Relaxed structures from a DFT study of these cases:
- dichlorobis(cyclopentadienyl)hafnium adsorbed on amorphous WO3 with 4.1 OH per nm² (a model of tungsten's native oxide)
- the reaction HfCp2Cl2 → Hf(C5H5)2Cl* + Cl* (HfCp2Cl2 = dichlorobis(cyclopentadienyl)hafnium) on amorphous WO3 with 4.1 OH per nm² (a model of tungsten's native oxide)
- the reaction O-H* + HfCp2Cl2 → O-Hf(C5H5)2Cl* + HCl (HfCp2Cl2 = dichlorobis(cyclopentadienyl)hafnium) on amorphous WO3 with 4.1 OH per nm² (a model of tungsten's native oxide)
- the reaction O-H* + HfCp2Cl2 → O-Hf(C5H5)Cl2* + CpH (HfCp2Cl2 = dichlorobis(cyclopentadienyl)hafnium) on amorphous WO3 with 4.1 OH per nm² (a model of tungsten's native oxide)

They can include metastable forms and reference structures, such as a clean host or a free molecule. Learned potentials proposed many of the starting structures, and made any amorphous part.

A slab (C10Cl2H16HfO75W24), relaxed in r2SCAN+rVV10 with the first 41 atoms held:
128
Lattice="13 0 0 -6.5 11.2583 0 0 0 32.5" pbc="T T F"
O 9.265 6.312 6
O 4.03 7.802 6.834
O 5.082 1.396 6.901
O 6.802 7.093 6.996
W 8.525 6.497 7.505
O 9.619 2.319 7.848
W 5.19 7.299 7.954
O -4.59 11.031 8.09
O 8.461 4.839 8.161
O -3.351 7.589 8.39
W 5.209 1.922 8.495
O -0.436 8.037 8.542
O 4.078 3.421 8.591
O 6.772 2.964 8.651
O 0 2.267 8.779
O 4.562 5.848 8.786
O 1.914 5.646 9.039
W 8.707 3.062 9.056
O 5.324 8.605 9.173
O 6.236 0.538 9.312
O -2.498 9.728 9.434
O 3.776 1.086 9.534
O 7.17 6.813 9.628
W -1.751 8.041 9.59
W 3.144 4.679 9.686
W -3.952 10.958 9.659
O -5.116 9.355 10.006
O -2.032 6.262 10.066
O 8.383 1.628 10.191
O 9.856 3.882 10.182
O 2.038 3.284 10.321
W 0.402 2.379 10.408
O 1.269 0.734 10.642
W 6.707 8.163 10.662
O -0.513 4.042 10.75
W 7.045 0.512 11.014
O 11.819 1.503 11.228
O 2.555 7.682 11.188
O 1.342 10.29 11.179
O 3.686 5.254 11.292
O -0.996 8.367 11.286
O 5.679 9.833 11.313
W -1.93 4.945 11.452
O 5.271 7.292 11.641
O 5.374 0.177 11.74
O -3.507 10.4 11.767
O 9.243 5.753 11.989
O 7.746 7.876 12.193
W 5.122 11.233 12.226
W 3.58 7.035 12.363
O 7.231 1.662 12.525
O -0.997 6.107 12.45
O 3.246 1.709 12.594
O 3.467 10.956 12.723
O 10.627 3.736 12.768
W 3.868 0.165 12.93
O 0.623 2.842 12.905
W -0.717 8.164 13.185
O 1.001 8.7 13.321
W 8.751 6.779 13.368
O 2.374 5.996 13.474
O -2.703 7.654 13.46
O 3.575 8.435 13.578
O -1.405 9.69 13.652
O 6.131 11.2 13.664
O 7.205 5.903 14.039
O 4.642 5.84 14.117
O 5.271 0.912 14.239
W 6.775 1.871 14.34
O 8.616 2.796 14.384
O 6.075 3.465 14.4
W 2.398 9.77 14.432
O 1.416 11.252 14.445
O 9.597 5.379 14.533
O -3.756 10.949 14.484
W 0.696 3.247 14.588
O 10.945 1.742 14.66
W 10.137 3.649 14.681
O 2.581 3.49 14.783
O -0.942 4.045 14.845
O 8.222 8.214 14.848
O -0.503 7.232 14.859
W 3.074 5.305 15.112
H 0.449 5.819 15.349
O 3.951 10.442 15.329
H -1.315 7.019 15.363
O 0.416 1.761 15.537
O 1.078 5.072 15.503
W 6.089 5.482 15.479
W -4.667 9.829 15.59
W 11.754 0.479 15.68
O 1.801 8.97 15.837
O 6.689 10.442 16.103
O 7.074 1.779 16.244
O 4.441 4.682 16.2
O 2.861 6.726 16.249
H 2.3 7.55 16.173
O 6.102 6.952 16.324
O 10.087 3.545 16.536
H 7.682 1.122 16.6
H 7.271 3.529 16.613
O 7.183 4.508 16.624
Cl -2.746 6.783 16.979
O -3.753 9.696 17.018
H 10.825 3.724 17.153
H -0.181 8.335 17.232
O 11.335 0.95 17.255
C -0.236 8.149 18.293
Cl -0.601 4.349 18.504
H 1.322 6.603 18.603
H 9.002 4.103 18.84
H 8.044 6.588 18.848
H -1.91 9.477 18.926
C 0.556 7.241 19.015
Hf -1.804 6.37 19.139
C -1.149 8.758 19.195
C 9.229 4.858 19.577
C 8.723 6.177 19.579
C 0.137 7.272 20.372
C -0.893 8.238 20.483
C 10.107 4.725 20.679
C -3.688 6.873 20.656
H 10.667 3.839 20.934
H -3.871 7.904 20.917
H 0.552 6.683 21.177
C -2.831 5.967 21.345
H -1.408 8.512 21.39
H -2.247 6.188 22.225

A slab (C10Cl2H16HfO75W24), relaxed in r2SCAN+rVV10 with the first 41 atoms held:
128
Lattice="13 0 0 -6.5 11.2583 0 0 0 32.5" pbc="T T F"
O 9.265 6.312 6
O 4.03 7.802 6.834
O 5.082 1.396 6.901
O 6.802 7.093 6.996
W 8.525 6.497 7.505
O 9.619 2.319 7.848
W 5.19 7.299 7.954
O -4.59 11.031 8.09
O 8.461 4.839 8.161
O -3.351 7.589 8.39
W 5.209 1.922 8.495
O -0.436 8.037 8.542
O 4.078 3.421 8.591
O 6.772 2.964 8.651
O 0 2.267 8.779
O 4.562 5.848 8.786
O 1.914 5.646 9.039
W 8.707 3.062 9.056
O 5.324 8.605 9.173
O 6.236 0.538 9.312
O -2.498 9.728 9.434
O 3.776 1.086 9.534
O 7.17 6.813 9.628
W -1.751 8.041 9.59
W 3.144 4.679 9.686
W -3.952 10.958 9.659
O -5.116 9.355 10.006
O -2.032 6.262 10.066
O 8.383 1.628 10.191
O 9.856 3.882 10.182
O 2.038 3.284 10.321
W 0.402 2.379 10.408
O 1.269 0.734 10.642
W 6.707 8.163 10.662
O -0.513 4.042 10.75
W 7.045 0.512 11.014
O 11.819 1.503 11.228
O 2.555 7.682 11.188
O 1.342 10.29 11.179
O 3.686 5.254 11.292
O -0.996 8.367 11.286
O 5.681 9.832 11.316
W -1.93 4.945 11.454
O 5.271 7.293 11.641
O 5.374 0.176 11.741
O -3.506 10.4 11.77
O 9.243 5.754 11.986
O 7.747 7.878 12.192
W 5.121 11.234 12.225
O -0.996 6.108 12.449
W 3.581 7.035 12.362
O 7.231 1.663 12.523
O 3.244 1.708 12.598
O 3.466 10.959 12.722
O 10.629 3.742 12.775
W 3.87 0.164 12.932
O 0.614 2.845 12.907
W -0.714 8.163 13.184
O 1.004 8.706 13.315
W 8.752 6.78 13.365
O 2.369 5.994 13.47
O -2.701 7.653 13.462
O 3.573 8.434 13.579
O -1.404 9.686 13.657
O 6.125 11.209 13.665
O 7.203 5.905 14.033
O 4.64 5.84 14.11
O 5.274 0.912 14.24
W 6.776 1.874 14.337
O 8.617 2.795 14.379
O 6.073 3.467 14.393
W 2.394 9.77 14.43
O 1.417 11.253 14.445
O 9.592 5.38 14.529
O -3.751 10.948 14.491
W 0.691 3.247 14.591
O 10.937 1.747 14.679
W 10.134 3.651 14.691
O 2.574 3.49 14.783
O 8.22 8.217 14.846
O -0.947 4.045 14.858
O -0.488 7.23 14.853
W 3.07 5.307 15.107
H 0.449 5.823 15.345
O 3.95 10.44 15.329
H -1.294 7.026 15.372
O 0.413 1.76 15.538
O 1.075 5.074 15.513
W 6.086 5.485 15.471
W -4.665 9.828 15.593
W 11.751 0.476 15.684
O 1.795 8.97 15.836
O 6.691 10.44 16.101
O 7.077 1.785 16.241
O 4.438 4.685 16.193
O 2.863 6.737 16.23
H 2.31 7.571 16.153
O 6.101 6.953 16.319
O 10.055 3.565 16.544
H 7.708 1.15 16.596
H 7.266 3.525 16.598
O 7.177 4.505 16.614
Cl -2.724 6.797 16.924
O -3.757 9.685 17.027
H 10.738 3.777 17.212
O 11.338 0.938 17.264
H -0.564 8.751 17.272
H 1.065 6.765 18.038
C -0.417 8.405 18.283
H 8.45 4.916 18.685
C 0.44 7.363 18.682
Cl -0.845 4.403 18.762
H 8.125 7.551 18.927
Hf -1.896 6.564 19.156
C -1.1 8.882 19.429
H -1.842 9.666 19.436
C 8.843 5.52 19.49
C 8.672 6.923 19.613
C 0.314 7.206 20.089
C 9.647 5.085 20.562
C -0.619 8.157 20.551
H 9.979 4.074 20.735
H 0.835 6.477 20.69
C -3.617 7.353 20.751
H -3.553 8.368 21.11
C -2.993 6.216 21.334
H -0.926 8.297 21.576
H -2.382 6.209 22.224

A slab (C10Cl2H16HfO75W24), relaxed in r2SCAN+rVV10 with the first 41 atoms held:
128
Lattice="13 0 0 -6.5 11.2583 0 0 0 32.5" pbc="T T F"
O 9.265 6.312 6
O 4.03 7.802 6.834
O 5.082 1.396 6.901
O 6.802 7.093 6.996
W 8.525 6.497 7.505
O 9.619 2.319 7.848
W 5.19 7.299 7.954
O -4.59 11.031 8.09
O 8.461 4.839 8.161
O -3.351 7.589 8.39
W 5.209 1.922 8.495
O -0.436 8.037 8.542
O 4.078 3.421 8.591
O 6.772 2.964 8.651
O 0 2.267 8.779
O 4.562 5.848 8.786
O 1.914 5.646 9.039
W 8.707 3.062 9.056
O 5.324 8.605 9.173
O 6.236 0.538 9.312
O -2.498 9.728 9.434
O 3.776 1.086 9.534
O 7.17 6.813 9.628
W -1.751 8.041 9.59
W 3.144 4.679 9.686
W -3.952 10.958 9.659
O -5.116 9.355 10.006
O -2.032 6.262 10.066
O 8.383 1.628 10.191
O 9.856 3.882 10.182
O 2.038 3.284 10.321
W 0.402 2.379 10.408
O 1.269 0.734 10.642
W 6.707 8.163 10.662
O -0.513 4.042 10.75
W 7.045 0.512 11.014
O 11.819 1.503 11.228
O 2.555 7.682 11.188
O 1.342 10.29 11.179
O 3.686 5.254 11.292
O -0.996 8.367 11.286
O 5.688 9.834 11.318
W -1.93 4.934 11.452
O 5.277 7.294 11.64
O 5.371 0.178 11.737
O -3.505 10.404 11.779
O 9.238 5.729 12.027
O 7.752 7.882 12.194
W 5.13 11.237 12.228
O -1.006 6.11 12.443
W 3.579 7.039 12.367
O 7.248 1.648 12.518
O 3.256 1.703 12.615
O 3.478 10.964 12.727
O 0.639 2.829 12.849
O 10.632 3.738 12.774
W 3.886 0.158 12.94
W -0.713 8.164 13.177
W 8.742 6.8 13.361
O -2.715 7.68 13.435
O 0.998 8.681 13.351
O 2.378 6.003 13.473
O 3.585 8.448 13.571
O -1.389 9.695 13.658
O 6.134 11.208 13.673
O 7.253 5.87 14.049
O 4.661 5.841 14.104
O 5.3 0.918 14.243
W 6.797 1.893 14.337
O 8.627 2.89 14.323
O 6.077 3.48 14.351
W 2.42 9.781 14.449
O 1.436 11.253 14.443
W 0.721 3.254 14.531
O -3.732 10.935 14.511
O 9.687 5.452 14.646
O 10.952 1.765 14.659
O 2.604 3.497 14.709
W 10.153 3.703 14.701
O -0.902 4.074 14.78
O -0.57 7.174 14.837
O 8.181 8.223 14.823
H -1.379 6.679 15.041
W 3.1 5.299 15.104
H 0.496 5.792 15.434
O 3.973 10.463 15.351
O 0.442 1.777 15.487
O 1.12 5.039 15.546
W 6.102 5.464 15.474
W -4.665 9.818 15.595
W 11.768 0.508 15.667
O 1.821 8.963 15.836
O 6.716 10.485 16.126
O 7.104 1.837 16.205
O 4.455 4.658 16.188
O 2.896 6.733 16.217
H 2.309 7.54 16.183
O 6.104 6.945 16.299
O 10.145 3.489 16.544
H 7.296 3.514 16.595
O 7.195 4.497 16.61
H 7.548 1.149 16.758
H -0.328 8.777 17.035
O -3.73 9.595 17.001
H 10.504 2.755 17.08
O 11.364 1.077 17.226
H 4.688 0.477 17.364
C -0.283 8.563 18.092
Cl 8.3 -0.001 18.262
C 4.795 0.632 18.429
H 1.906 8.331 18.465
H 6.355 2.219 18.562
H -2.414 8.584 18.686
C 0.897 8.309 18.844
C -1.382 8.472 18.972
C 5.667 1.558 19.06
H -3.211 10.5 19.289
C -2.435 11.23 19.447
Hf -0.066 10.483 19.663
C 0.525 8.091 20.18
C -0.885 8.221 20.273
C 5.508 1.438 20.45
C 4.526 0.444 20.695
H 1.197 7.917 21.005
H 6.068 1.971 21.201
H -1.473 8.117 21.173
H 4.187 0.116 21.666
Cl 1.031 10.706 21.775

A slab (C10Cl2H16HfO75W24), relaxed in r2SCAN+rVV10 with the first 41 atoms held:
128
Lattice="13 0 0 -6.5 11.2583 0 0 0 32.5" pbc="T T F"
O 9.265 6.312 6
O 4.03 7.802 6.834
O 5.082 1.396 6.901
O 6.802 7.093 6.996
W 8.525 6.497 7.505
O 9.619 2.319 7.848
W 5.19 7.299 7.954
O -4.59 11.031 8.09
O 8.461 4.839 8.161
O -3.351 7.589 8.39
W 5.209 1.922 8.495
O -0.436 8.037 8.542
O 4.078 3.421 8.591
O 6.772 2.964 8.651
O 0 2.267 8.779
O 4.562 5.848 8.786
O 1.914 5.646 9.039
W 8.707 3.062 9.056
O 5.324 8.605 9.173
O 6.236 0.538 9.312
O -2.498 9.728 9.434
O 3.776 1.086 9.534
O 7.17 6.813 9.628
W -1.751 8.041 9.59
W 3.144 4.679 9.686
W -3.952 10.958 9.659
O -5.116 9.355 10.006
O -2.032 6.262 10.066
O 8.383 1.628 10.191
O 9.856 3.882 10.182
O 2.038 3.284 10.321
W 0.402 2.379 10.408
O 1.269 0.734 10.642
W 6.707 8.163 10.662
O -0.513 4.042 10.75
W 7.045 0.512 11.014
O 11.819 1.503 11.228
O 2.555 7.682 11.188
O 1.342 10.29 11.179
O 3.686 5.254 11.292
O -0.996 8.367 11.286
O 5.677 9.827 11.301
W -1.932 4.942 11.457
O 5.282 7.287 11.644
O 5.374 0.185 11.734
O -3.491 10.382 11.75
O 9.27 5.782 12.067
O 7.766 7.886 12.187
W 5.116 11.228 12.21
W 3.583 7.033 12.361
O 7.236 1.669 12.512
O -0.995 6.113 12.45
O 3.213 1.651 12.668
O 3.464 10.95 12.71
O 0.644 2.856 12.84
O 10.629 3.743 12.777
W 3.883 0.113 12.943
W -0.688 8.144 13.18
O 1.033 8.665 13.323
W 8.751 6.853 13.403
O 2.39 5.996 13.478
O -2.68 7.683 13.528
O 3.599 8.437 13.57
O -1.33 9.694 13.634
O 6.122 11.201 13.648
O 4.667 5.835 14.125
O 7.255 5.928 14.094
O 5.305 0.918 14.235
W 6.797 1.892 14.328
O 8.618 2.873 14.314
O 6.084 3.482 14.406
W 2.413 9.767 14.421
O 1.439 11.253 14.429
W 0.72 3.239 14.53
O -3.661 10.767 14.473
O 10.928 1.725 14.663
O 2.605 3.487 14.73
W 10.141 3.695 14.702
O 9.651 5.427 14.658
O -0.917 4.03 14.799
O -4.831 8.38 14.758
O -0.48 7.218 14.865
W 3.092 5.288 15.113
H -1.289 6.893 15.296
O 3.972 10.433 15.323
O 0.417 1.738 15.433
H 0.479 5.779 15.421
O 1.106 5.027 15.534
W 6.096 5.479 15.496
W 11.782 0.468 15.629
O 1.822 8.98 15.834
W -4.571 9.859 15.762
O 6.704 10.36 16.065
O 7.125 1.786 16.225
O 4.45 4.674 16.212
O 2.871 6.723 16.228
H 2.304 7.542 16.17
O 6.102 6.947 16.35
O 10.111 3.416 16.541
H 7.651 1.066 16.587
H 7.309 3.537 16.643
O 7.194 4.513 16.642
H 10.575 2.72 17.043
O -3.676 8.925 17.018
H -1.353 10.561 17.051
Cl 2.543 0.51 17.171
O 11.399 0.998 17.213
H 0.143 8.358 17.33
Cl -1.915 6.2 17.59
C -1.148 10.037 17.973
C -0.363 8.88 18.124
H 7.605 6.55 18.276
Hf -2.719 8.201 18.655
H 7.278 9.117 18.992
C 8.092 7.046 19.102
C -1.686 10.375 19.242
H -2.344 11.207 19.44
C 7.921 8.399 19.48
C -0.397 8.499 19.491
H 9.4 5.453 19.928
H 0.099 7.639 19.917
C 9.04 6.469 19.976
C -1.193 9.438 20.183
C -4.219 8.668 20.565
C -3.519 7.466 20.873
H -4.115 9.615 21.072
H -1.405 9.434 21.24
H -2.797 7.334 21.664

A slab (C5Cl2H10HfO75W24), relaxed in r2SCAN+rVV10 with the first 41 atoms held:
117
Lattice="13 0 0 -6.5 11.2583 0 0 0 32.5" pbc="T T F"
O 9.265 6.312 6
O 4.03 7.802 6.834
O 5.083 1.396 6.901
O 6.802 7.093 6.996
W 8.525 6.497 7.505
O 9.619 2.319 7.848
W 5.19 7.299 7.954
O -4.59 11.031 8.09
O 8.461 4.839 8.161
O -3.351 7.589 8.39
W 5.209 1.922 8.495
O -0.436 8.037 8.541
O 4.078 3.421 8.591
O 6.772 2.964 8.651
O 0 2.267 8.779
O 4.562 5.848 8.786
O 1.914 5.646 9.039
W 8.707 3.062 9.056
O 5.324 8.605 9.173
O 6.236 0.538 9.312
O -2.498 9.727 9.434
O 3.776 1.086 9.534
O 7.17 6.813 9.628
W -1.751 8.041 9.59
W 3.143 4.679 9.686
W -3.952 10.958 9.659
O -5.116 9.355 10.006
O -2.032 6.262 10.066
O 8.383 1.628 10.191
O 9.856 3.882 10.182
O 2.038 3.284 10.321
W 0.402 2.379 10.408
O 1.269 0.734 10.642
W 6.707 8.163 10.662
O -0.513 4.042 10.75
W 7.045 0.512 11.014
O 11.819 1.503 11.228
O 2.555 7.682 11.188
O 1.342 10.29 11.179
O 3.686 5.254 11.291
O -0.996 8.367 11.286
O 5.695 9.839 11.364
W -1.948 4.9 11.492
O 5.257 7.297 11.632
O 5.365 0.199 11.729
O -3.503 10.426 11.786
O 9.205 5.723 11.998
O 7.714 7.872 12.2
W 5.094 11.251 12.217
W 3.578 7.033 12.362
O 7.249 1.654 12.513
O -1.02 6.117 12.462
O 3.234 1.718 12.654
O 3.443 10.989 12.686
O 10.646 3.749 12.783
W 3.892 0.177 12.949
O 0.568 2.834 12.953
W -0.784 8.133 13.16
O -2.735 7.714 13.342
W 8.744 6.759 13.363
O 0.981 8.653 13.397
O 2.336 6.003 13.465
O 3.573 8.448 13.572
O -1.387 9.696 13.632
O 12.53 0.053 13.731
O 7.194 5.877 14.003
O 4.6 5.836 14.079
O 5.325 0.922 14.216
W 6.801 1.945 14.326
O 8.585 2.914 14.336
O 6.023 3.501 14.334
O 7.949 0.001 14.441
W 2.293 9.71 14.397
O -3.696 10.914 14.53
W 0.638 3.254 14.628
O 9.645 5.542 14.637
O 2.523 3.494 14.807
O -0.656 7.178 14.849
W 10.062 3.749 14.929
O -1.001 4.038 14.903
O 8.248 8.175 14.853
O 10.821 1.764 14.965
W 3.031 5.309 15.093
H -1.46 6.675 15.057
O 3.998 10.409 15.286
W 6.053 5.497 15.433
H 0.409 5.846 15.359
O 1.033 5.095 15.515
W 11.741 0.407 15.631
O 0.349 1.76 15.575
W -4.611 9.777 15.61
O 1.826 9.033 15.904
O 6.734 10.412 16.061
O 7.043 1.854 16.217
O 4.407 4.697 16.167
O 2.85 6.743 16.229
O 6.042 7 16.228
H 2.25 7.532 16.197
H 7.23 3.569 16.643
O 9.889 3.665 16.623
O 7.122 4.547 16.596
H 7.526 1.175 16.709
O -3.744 9.586 17.06
O 11.431 0.642 17.412
H 4.718 8.641 17.407
C 4.734 8.932 18.448
Cl 8.288 0.104 18.592
H 6.803 9.72 18.706
H 2.679 8.433 19.136
C 5.838 9.495 19.137
Hf 4.086 11.233 19.079
C 3.664 8.811 19.364
C 5.448 9.725 20.477
C 4.099 9.311 20.616
Cl 11.006 1.63 20.662
H 6.057 10.167 21.25
H 3.505 9.382 21.516

A slab (C10ClH15HfO75W24), relaxed in r2SCAN+rVV10 with the first 41 atoms held:
126
Lattice="13 0 0 -6.5 11.2583 0 0 0 32.5" pbc="T T F"
O 9.265 6.312 6
O 4.03 7.802 6.834
O 5.083 1.396 6.901
O 6.802 7.093 6.996
W 8.525 6.497 7.505
O 9.619 2.319 7.848
W 5.19 7.299 7.954
O -4.59 11.031 8.09
O 8.461 4.839 8.161
O -3.351 7.589 8.39
W 5.209 1.922 8.495
O -0.436 8.037 8.541
O 4.078 3.421 8.591
O 6.772 2.964 8.651
O 0 2.267 8.779
O 4.562 5.848 8.786
O 1.914 5.646 9.039
W 8.707 3.062 9.056
O 5.324 8.605 9.173
O 6.236 0.538 9.312
O -2.498 9.727 9.434
O 3.776 1.086 9.534
O 7.17 6.813 9.628
W -1.751 8.041 9.59
W 3.143 4.679 9.686
W -3.952 10.958 9.659
O -5.116 9.355 10.006
O -2.032 6.262 10.066
O 8.383 1.628 10.191
O 9.856 3.882 10.182
O 2.038 3.284 10.321
W 0.402 2.379 10.408
O 1.269 0.734 10.642
W 6.707 8.163 10.662
O -0.513 4.042 10.75
W 7.045 0.512 11.014
O 11.819 1.503 11.228
O 2.555 7.682 11.188
O 1.342 10.29 11.179
O 3.686 5.254 11.291
O -0.996 8.367 11.286
O 5.683 9.819 11.348
W -1.939 4.922 11.487
O 5.276 7.28 11.633
O 5.379 0.206 11.75
O -3.491 10.402 11.776
O 9.241 5.763 12
O 7.741 7.9 12.205
W 5.084 11.238 12.209
O -0.991 6.112 12.448
W 3.587 7.041 12.358
O 7.292 1.651 12.532
O 3.232 1.694 12.643
O 3.428 10.981 12.709
O 10.601 3.79 12.831
O 0.612 2.822 12.861
W 3.878 0.153 12.951
W -0.707 8.158 13.166
O 1.021 8.713 13.31
W 8.765 6.804 13.364
O -2.689 7.688 13.419
O 2.355 6.004 13.45
O 3.589 8.443 13.571
O 12.536 0.045 13.678
O -1.372 9.69 13.651
O 7.209 5.885 13.981
O 4.62 5.841 14.069
O 5.31 0.909 14.228
W 6.8 1.885 14.32
O 6.055 3.46 14.313
W 2.375 9.756 14.425
O 7.931 0.003 14.48
O 8.616 2.891 14.489
W 0.691 3.227 14.541
O -3.71 10.905 14.517
O 9.628 5.48 14.608
O 2.564 3.473 14.755
O -0.943 4.026 14.839
O -0.47 7.206 14.826
O 10.853 1.817 14.938
W 10.129 3.746 14.876
O 8.261 8.162 14.891
W 3.052 5.298 15.076
H 0.438 5.826 15.232
O 3.952 10.434 15.323
O 1.056 5.069 15.432
W 6.073 5.464 15.391
H -1.235 7.055 15.413
O 0.401 1.749 15.506
W -4.635 9.787 15.618
W 11.736 0.451 15.724
O 1.802 8.956 15.837
O 6.71 10.411 16.039
O 4.427 4.662 16.137
O 7.02 1.793 16.249
O 2.837 6.697 16.234
H 2.278 7.526 16.163
O 6.118 6.912 16.28
H 7.196 3.457 16.505
O 7.143 4.443 16.503
H 7.571 1.093 16.615
O 10.106 3.862 16.704
O -3.773 9.661 17.076
H -0.159 3.07 17.223
O 11.429 0.769 17.37
Cl -2.154 6.943 17.392
H 0.526 5.63 17.734
H 7.686 6.059 18.033
C -0.286 3.604 18.145
C 0.07 4.935 18.419
Hf -2.439 4.816 18.489
H 7.751 3.43 18.628
C 8.203 5.599 18.858
C 8.244 4.221 19.168
C -0.892 3.055 19.305
H 11.73 2.048 19.391
C -0.315 5.222 19.754
C 8.981 6.283 19.818
H -3.836 7.346 19.831
C -0.868 4.047 20.307
C 9.065 4.05 20.307
H -0.189 6.17 20.256
C 9.509 5.336 20.716
H 9.291 3.112 20.792
H -1.234 3.931 21.314
H -2.859 5.555 21.561

A slab (C10ClH15HfO75W24), relaxed in r2SCAN+rVV10 with the first 41 atoms held:
126
Lattice="13 0 0 -6.5 11.2583 0 0 0 32.5" pbc="T T F"
O 9.265 6.312 6
O 4.03 7.802 6.834
O 5.082 1.396 6.901
O 6.802 7.093 6.996
W 8.525 6.497 7.505
O 9.619 2.319 7.848
W 5.19 7.299 7.954
O -4.59 11.031 8.09
O 8.461 4.839 8.161
O -3.351 7.589 8.39
W 5.209 1.922 8.495
O -0.436 8.037 8.541
O 4.078 3.421 8.591
O 6.772 2.964 8.651
O 0 2.267 8.779
O 4.562 5.848 8.786
O 1.914 5.646 9.039
W 8.707 3.062 9.056
O 5.324 8.605 9.173
O 6.236 0.538 9.312
O -2.498 9.728 9.434
O 3.776 1.086 9.534
O 7.17 6.813 9.628
W -1.751 8.041 9.59
W 3.144 4.679 9.686
W -3.952 10.958 9.659
O -5.116 9.355 10.006
O -2.032 6.262 10.066
O 8.383 1.628 10.191
O 9.856 3.882 10.182
O 2.038 3.284 10.321
W 0.402 2.379 10.408
O 1.269 0.734 10.642
W 6.707 8.163 10.662
O -0.513 4.042 10.75
W 7.045 0.512 11.014
O 11.819 1.503 11.228
O 2.555 7.682 11.188
O 1.342 10.29 11.179
O 3.686 5.254 11.291
O -0.996 8.367 11.286
O 5.697 9.822 11.352
W -1.944 4.915 11.481
O 5.274 7.283 11.632
O 5.382 0.209 11.757
O -3.49 10.413 11.782
O 9.227 5.744 12.008
O 7.731 7.887 12.206
W 5.115 11.243 12.224
O -1.007 6.107 12.447
W 3.585 7.046 12.362
O 7.275 1.684 12.503
O 3.241 1.698 12.657
O 3.463 10.984 12.72
O 10.596 3.774 12.82
O 0.62 2.834 12.873
W 3.885 0.154 12.959
W -0.719 8.161 13.163
O 2.376 5.994 13.445
W 8.756 6.8 13.361
O -2.715 7.71 13.384
O 1.001 8.65 13.376
O 3.581 8.454 13.572
O 12.58 0.038 13.692
O -1.365 9.706 13.65
O 7.241 5.877 14.036
O 4.64 5.873 14.103
O 5.326 0.939 14.239
W 6.804 1.941 14.295
O 6.054 3.511 14.257
O 1.427 11.242 14.413
O 8.597 2.892 14.508
W 0.706 3.259 14.548
W 2.402 9.774 14.459
O -3.701 10.912 14.528
O 9.679 5.491 14.624
O 2.576 3.496 14.763
O -0.933 4.063 14.834
O -0.617 7.149 14.829
O 10.888 1.819 14.863
W 10.144 3.732 14.86
O 8.245 8.183 14.869
H -1.442 6.657 14.977
W 3.074 5.322 15.092
H 0.461 5.858 15.24
O 3.967 10.465 15.348
O 1.077 5.103 15.435
W 6.084 5.482 15.442
O 0.416 1.795 15.53
W -4.626 9.791 15.625
W 11.766 0.486 15.721
O 1.808 8.995 15.876
O 6.736 10.454 16.08
O 6.992 1.783 16.23
O 4.432 4.667 16.162
O 2.864 6.738 16.221
H 2.3 7.565 16.198
O 6.11 6.943 16.298
H 7.098 3.449 16.583
O 7.111 4.436 16.574
H 6.517 1.075 16.677
O 10.123 3.768 16.665
H -0.651 6.031 17.085
O -3.718 9.626 17.051
O 11.457 0.88 17.349
H -0.052 3.399 17.41
H 8.59 1.767 17.913
C -0.649 5.476 18.007
C -0.328 4.105 18.178
Cl 9.04 6.345 18.391
Hf 10.239 4.305 18.663
C 8.76 2.307 18.831
H 7.141 3.841 18.843
C 7.999 3.392 19.315
C -0.994 6.001 19.268
C -0.492 3.783 19.539
H -1.314 7.012 19.46
H 10.604 1.343 19.603
C 9.841 2.095 19.72
H -0.329 2.812 19.98
C -0.918 4.958 20.216
C 8.605 3.852 20.511
C 9.73 3.04 20.769
H 8.27 4.69 21.103
H -1.118 5.049 21.272
H 10.396 3.128 21.612
